Relaxed structures: P-3m1 CaO2H2(0001) on P42/nmc HfO2(101)

2 cells of CaO2H2(0001) on 1 of HfO2(101), with [11-20] along [010]; the film is strained by +1.2% and −0.2% in the plane and −0.3% along its normal. The learned potential PET-MAD placed the film on the substrate, for up to three pairs of terminations. DFT then relaxed up to 6 Å on each side of the interface, with the rest of the substrate held and the rest of the film rigid, and the same atoms of each slab alone.

The interface (8 Ca, 16 H, 14 Hf and 44 O atoms), relaxed in r2SCAN+rVV10:
82
Lattice="3.5642 0 0 0 6.265 0 0 0 51.84" pbc="T T F"
O 1.766 5.683 6.702
O 0 2.238 6.905
Hf 1.776 1.302 7.536
Hf 0.012 4.524 7.633
O 1.786 3.644 8.217
O 3.558 0.114 8.462
O 1.778 1.509 9.604
O 0.002 4.261 9.867
Hf 0.001 0.277 10.506
Hf 1.781 3.38 10.462
O 1.782 5.679 11.09
O 0 2.149 11.357
O 1.782 3.565 12.547
O 0 0.022 12.831
Hf 0 2.3 13.421
Hf 1.782 5.433 13.421
O 1.782 1.446 14.012
O 0 4.168 14.296
O 1.782 5.593 15.478
O 0 2.05 15.762
Hf 1.782 1.196 16.353
Hf 0 4.328 16.353
O 1.782 3.474 16.943
O 0 6.196 17.228
O 1.782 1.356 18.409
O 0 4.077 18.693
Hf 0 0.091 19.284
Hf 1.782 3.223 19.284
O 1.782 5.502 19.875
O 0 1.959 20.159
O 1.819 3.395 21.338
O 3.55 6.086 21.636
Hf 3.511 2.081 22.215
Hf 1.765 5.252 22.233
O 1.736 1.261 22.798
O 0.062 3.943 23.116
O 1.902 5.436 24.282
O 3.49 1.735 24.626
Hf 3.498 4.106 25.124
Hf 1.649 0.972 25.281
O 1.742 3.217 25.679
O 0.221 5.811 26.197
H 2.897 0.411 27.064
H 1.077 3.302 27.191
O 2.149 0.992 27.407
O 0.562 3.528 27.989
Ca 0.717 5.716 28.626
Ca 2.398 2.615 29.109
O 2.481 4.854 29.87
O 0.635 1.365 30.063
H 2.459 5.162 30.784
H 0.255 1.189 30.935
H 0.574 3.87 31.448
H 2.004 0.811 31.518
O 2.366 0.687 32.409
O 0.584 3.819 32.409
Ca 2.367 2.768 33.551
Ca 0.585 5.901 33.551
O 0.584 1.715 34.692
O 2.366 4.848 34.692
H 0.587 1.717 35.659
H 2.369 4.849 35.659
H 2.37 0.686 36.157
H 0.588 3.819 36.157
O 2.366 0.687 37.125
O 0.584 3.819 37.125
Ca 2.367 2.768 38.267
Ca 0.585 5.901 38.267
O 0.584 1.715 39.408
O 2.366 4.848 39.408
H 0.588 1.718 40.37
H 2.37 4.85 40.37
H 2.373 0.698 40.949
H 0.591 3.831 40.949
O 2.369 0.706 41.91
O 0.587 3.838 41.91
Ca 2.37 2.786 43.053
Ca 0.588 5.919 43.053
O 0.587 1.731 44.179
O 2.369 4.864 44.179
H 0.591 1.731 45.137
H 2.373 4.863 45.137

The strained slab of P-3m1 CaO2H2(0001) alone (8 Ca, 16 H and 16 O atoms), relaxed in r2SCAN+rVV10:
40
Lattice="3.5642 0 0 0 6.265 0 0 0 32" pbc="T T F"
H 2.368 0.679 6.782
H 0.586 3.812 6.782
O 2.366 0.686 7.741
O 0.584 3.818 7.741
Ca 2.366 2.764 8.869
Ca 0.584 5.897 8.869
O 0.584 1.712 10.008
O 2.366 4.844 10.008
H 0.582 1.714 10.971
H 2.364 4.847 10.971
H 2.361 0.69 11.536
H 0.578 3.822 11.536
O 2.36 0.695 12.5
O 0.578 3.827 12.5
Ca 2.361 2.776 13.642
Ca 0.579 5.908 13.642
O 0.578 1.723 14.783
O 2.36 4.856 14.783
H 0.581 1.724 15.75
H 2.363 4.857 15.75
H 2.364 0.694 16.248
H 0.582 3.826 16.248
O 2.36 0.695 17.216
O 0.578 3.827 17.216
Ca 2.361 2.776 18.358
Ca 0.579 5.908 18.358
O 0.578 1.723 19.499
O 2.36 4.856 19.499
H 0.582 1.726 20.461
H 2.364 4.858 20.461
H 2.367 0.706 21.04
H 0.585 3.838 21.04
O 2.363 0.714 22.001
O 0.581 3.846 22.001
Ca 2.364 2.794 23.144
Ca 0.582 5.927 23.144
O 0.581 1.739 24.27
O 2.363 4.871 24.27
H 0.585 1.738 25.228
H 2.367 4.871 25.228
